Relaxed crystal structures

MoSe2 (R3m), relaxed in rev-vdW-DF2:
{"group": "R3m", "cell": {"a": 3.306, "c": 19.48}, "sites": [["Mo", "3a", 0, 0, 0], ["Se", "3a", 0, 0, 0.2474], ["Se", "3a", 0, 0, 0.4194]]}

MoSe2 (R3m), relaxed in r2SCAN:
{"group": "R3m", "cell": {"a": 3.321, "c": 20.508}, "sites": [["Mo", "3a", 0, 0, 0], ["Se", "3a", 0, 0, 0.2527], ["Se", "3a", 0, 0, 0.414]]}
